Relaxed structures: C2/m Sb2AsS2(20-1) on F-43m GaAs(110)

2 cells of Sb2AsS2(20-1) on 4 of GaAs(110), with [010] along [1-10]; the film is strained by +1.3% and −1.2% in the plane and −0.1% along its normal. The learned potential PET-MAD placed the film on the substrate, for up to three pairs of terminations. DFT then relaxed up to 6 Å on each side of the interface, with the rest of the substrate held and the rest of the film rigid, and the same atoms of each slab alone.

The interface (68 As, 48 Ga, 40 S and 40 Sb atoms), relaxed in r2SCAN+rVV10:
196
Lattice="3.9949 0 0 0 22.5988 0 0 0 64" pbc="T T F"
As 3.987 1.229 7.054
As 3.987 6.878 7.054
As 3.987 12.528 7.054
As 3.987 18.178 7.054
Ga 1.99 2.421 7.723
Ga 1.99 8.071 7.723
Ga 1.99 13.72 7.723
Ga 1.99 19.37 7.723
Ga 3.994 0.015 9.208
Ga 3.994 5.665 9.208
Ga 3.994 11.314 9.208
Ga 3.994 16.964 9.208
As 1.995 4.246 9.308
As 1.995 9.896 9.308
As 1.995 15.546 9.308
As 1.995 21.195 9.308
As 3.994 1.387 11.274
Ga 1.997 2.811 11.305
As 3.994 7.037 11.274
Ga 1.997 8.46 11.305
As 3.994 12.687 11.274
Ga 1.997 14.11 11.305
As 3.994 18.336 11.274
Ga 1.997 19.76 11.305
Ga 0 0 13.287
As 1.998 4.237 13.287
Ga 0 5.65 13.287
As 1.998 9.887 13.287
Ga 0 11.299 13.287
As 1.998 15.537 13.287
Ga 0 16.949 13.287
As 1.998 21.186 13.287
As 0 1.412 15.284
Ga 1.998 2.825 15.284
As 0 7.062 15.284
Ga 1.998 8.475 15.284
As 0 12.712 15.284
Ga 1.998 14.124 15.284
As 0 18.361 15.284
Ga 1.998 19.774 15.284
Ga 0 0 17.282
As 1.998 4.237 17.282
Ga 0 5.65 17.282
As 1.998 9.887 17.282
Ga 0 11.299 17.282
As 1.998 15.537 17.282
Ga 0 16.949 17.282
As 1.998 21.186 17.282
As 0 1.412 19.279
Ga 1.998 2.825 19.279
As 0 7.062 19.279
Ga 1.998 8.475 19.279
As 0 12.712 19.279
Ga 1.998 14.124 19.279
As 0 18.361 19.279
Ga 1.998 19.774 19.279
Ga 0 0 21.277
As 1.998 4.237 21.277
Ga 0 5.65 21.277
As 1.998 9.887 21.277
Ga 0 11.299 21.277
As 1.998 15.537 21.277
Ga 0 16.949 21.277
As 1.998 21.186 21.277
As 0 1.412 23.274
Ga 1.998 2.825 23.274
As 0 7.062 23.274
Ga 1.998 8.475 23.274
As 0 12.712 23.274
Ga 1.998 14.124 23.274
As 0 18.361 23.274
Ga 1.998 19.774 23.274
As 1.999 4.226 25.282
Ga 0.003 5.645 25.26
As 2 9.875 25.287
Ga 0.002 11.295 25.264
As 1.999 15.53 25.285
Ga 0.001 16.95 25.264
As 1.999 21.174 25.288
Ga 0.003 22.593 25.259
As 0.007 1.435 27.257
Ga 2.011 2.856 27.333
As 0.012 7.084 27.262
Ga 2.01 8.505 27.338
As 3.993 12.742 27.262
Ga 1.988 14.163 27.337
As 3.987 18.398 27.264
Ga 1.99 19.818 27.35
Ga 0.017 5.286 28.872
Ga 0.039 10.947 28.875
Ga 3.977 16.609 28.884
Ga 3.962 22.252 28.885
As 2.016 4.072 29.48
As 2.038 9.73 29.476
As 1.976 15.396 29.474
As 1.963 21.034 29.501
Sb 3.318 2.57 32.425
Sb 1.396 13.853 32.393
S 3.334 11.003 32.611
As 3.391 15.684 32.601
Sb 3.264 20.339 32.637
S 1.379 22.322 32.622
As 1.323 4.393 32.669
Sb 1.419 9.016 32.697
S 1.364 18.5 32.849
S 3.342 7.172 32.891
S 3.361 1.864 34.791
S 1.358 13.175 34.783
Sb 1.396 0.025 35.045
Sb 3.344 11.344 35.036
As 3.396 15.981 35.02
As 1.319 4.673 35.088
S 1.363 9.367 35.109
S 3.348 20.655 35.055
Sb 3.318 6.477 35.307
Sb 1.397 17.788 35.255
Sb 1.355 2.722 37.816
Sb 3.352 14.021 37.816
As 3.351 4.513 38.071
Sb 3.353 9.168 38.082
S 1.355 11.158 38.059
As 1.353 15.812 38.071
Sb 1.356 20.468 38.082
S 3.353 22.458 38.059
S 1.359 7.364 38.348
S 3.357 18.663 38.348
S 1.353 2.03 40.222
S 3.35 13.329 40.222
Sb 3.352 0.218 40.479
As 3.356 4.87 40.489
S 3.351 9.525 40.499
Sb 1.354 11.518 40.479
As 1.358 16.17 40.489
S 1.353 20.825 40.499
Sb 1.359 6.662 40.749
Sb 3.357 17.962 40.749
Sb 3.352 2.833 43.248
Sb 1.355 14.133 43.248
As 1.353 4.624 43.503
Sb 1.356 9.279 43.514
S 3.353 11.27 43.491
As 3.351 15.924 43.503
Sb 3.353 20.579 43.514
S 1.355 22.569 43.491
S 3.357 7.475 43.78
S 1.359 18.774 43.78
S 3.35 2.141 45.654
S 1.353 13.441 45.654
Sb 1.354 0.33 45.911
As 1.358 4.982 45.921
S 1.353 9.637 45.931
Sb 3.352 11.629 45.911
As 3.356 16.281 45.921
S 3.351 20.936 45.931
Sb 3.357 6.774 46.181
Sb 1.359 18.073 46.181
Sb 1.355 2.944 48.68
Sb 3.352 14.244 48.68
S 3.353 0.081 48.923
As 3.351 4.736 48.935
Sb 3.353 9.391 48.946
S 1.355 11.381 48.923
As 1.353 16.035 48.935
Sb 1.356 20.69 48.946
S 1.359 7.586 49.212
S 3.357 18.885 49.212
S 1.353 2.252 51.086
S 3.35 13.552 51.086
Sb 3.352 0.441 51.343
Sb 1.354 11.74 51.343
As 3.356 5.093 51.353
S 3.351 9.748 51.363
As 1.358 16.392 51.353
S 1.353 21.047 51.363
Sb 1.359 6.885 51.613
Sb 3.357 18.184 51.613
Sb 3.349 3.047 54.141
Sb 1.351 14.347 54.141
S 1.357 0.217 54.343
S 3.354 11.516 54.343
As 1.349 4.846 54.375
Sb 1.348 9.54 54.365
As 3.347 16.145 54.375
Sb 3.345 20.839 54.365
S 3.353 7.707 54.6
S 1.355 19.006 54.6
S 3.349 2.343 56.529
S 1.352 13.643 56.529
Sb 1.352 0.518 56.761
As 1.349 5.213 56.771
S 1.351 9.84 56.777
Sb 3.349 11.818 56.761
As 3.347 16.513 56.771
S 3.348 21.14 56.777
Sb 3.349 7.01 56.956
Sb 1.352 18.31 56.956

The strained slab of C2/m Sb2AsS2(20-1) alone (20 As, 40 S and 40 Sb atoms), relaxed in r2SCAN+rVV10:
100
Lattice="3.9949 0 0 0 22.5988 0 0 0 38.4" pbc="T T F"
Sb 3.353 2.612 6.936
Sb 1.358 13.911 6.937
As 1.356 4.422 7.129
Sb 1.376 9.067 7.14
S 3.356 11.043 7.126
As 3.355 15.721 7.13
Sb 3.341 20.367 7.139
S 1.355 22.342 7.126
S 3.358 7.245 7.407
S 1.354 18.545 7.405
S 3.353 1.895 9.291
S 1.36 13.195 9.292
Sb 1.351 0.053 9.536
As 1.356 4.731 9.541
S 1.362 9.383 9.546
Sb 3.361 11.353 9.536
As 3.355 16.031 9.541
S 3.353 20.682 9.546
Sb 3.354 6.531 9.798
Sb 1.357 17.831 9.797
Sb 1.359 2.706 12.306
Sb 3.356 14.005 12.306
S 1.359 11.142 12.549
S 3.357 22.441 12.549
As 3.355 4.497 12.56
Sb 3.357 9.152 12.572
As 1.357 15.796 12.56
Sb 1.36 20.451 12.572
S 1.363 7.347 12.838
S 3.361 18.647 12.838
S 1.356 2.014 14.711
S 3.354 13.313 14.711
Sb 3.355 0.202 14.968
As 3.359 4.854 14.978
S 3.354 9.509 14.989
Sb 1.358 11.502 14.968
As 1.362 16.154 14.978
S 1.357 20.809 14.989
Sb 1.363 6.646 15.238
Sb 3.361 17.945 15.238
Sb 3.356 2.817 17.738
Sb 1.359 14.116 17.738
As 1.357 4.608 17.992
Sb 1.36 9.263 18.004
S 3.357 11.253 17.981
As 3.355 15.907 17.992
Sb 3.357 20.562 18.004
S 1.359 22.553 17.981
S 3.361 7.458 18.27
S 1.363 18.758 18.27
S 3.354 2.125 20.143
S 1.356 13.424 20.143
Sb 1.358 0.313 20.4
As 1.362 4.965 20.41
S 1.357 9.62 20.421
Sb 3.355 11.613 20.4
As 3.359 16.265 20.41
S 3.354 20.92 20.421
Sb 3.361 6.757 20.67
Sb 1.363 18.057 20.67
Sb 1.359 2.928 23.17
Sb 3.356 14.228 23.17
S 3.357 0.065 23.413
As 3.355 4.719 23.424
Sb 3.357 9.374 23.436
S 1.359 11.364 23.413
As 1.357 16.019 23.424
Sb 1.36 20.674 23.436
S 1.363 7.57 23.701
S 3.361 18.869 23.701
S 1.356 2.236 25.575
S 3.354 13.535 25.575
Sb 3.355 0.425 25.832
As 3.359 5.077 25.842
Sb 1.358 11.724 25.832
As 1.362 16.376 25.842
S 3.354 9.732 25.853
S 1.357 21.031 25.853
Sb 1.363 6.868 26.102
Sb 3.361 18.168 26.102
Sb 3.352 3.031 28.631
Sb 1.355 14.331 28.631
S 1.361 0.2 28.833
S 3.358 11.5 28.833
As 1.353 4.83 28.865
Sb 1.351 9.523 28.855
As 3.35 16.129 28.865
Sb 3.349 20.823 28.855
S 3.357 7.69 29.09
S 1.359 18.99 29.09
S 3.353 2.327 31.019
S 1.355 13.627 31.019
Sb 1.355 0.502 31.251
As 1.353 5.197 31.26
S 1.354 9.824 31.266
Sb 3.353 11.801 31.251
As 3.35 16.496 31.26
S 3.352 21.123 31.266
Sb 3.353 6.994 31.446
Sb 1.355 18.293 31.446
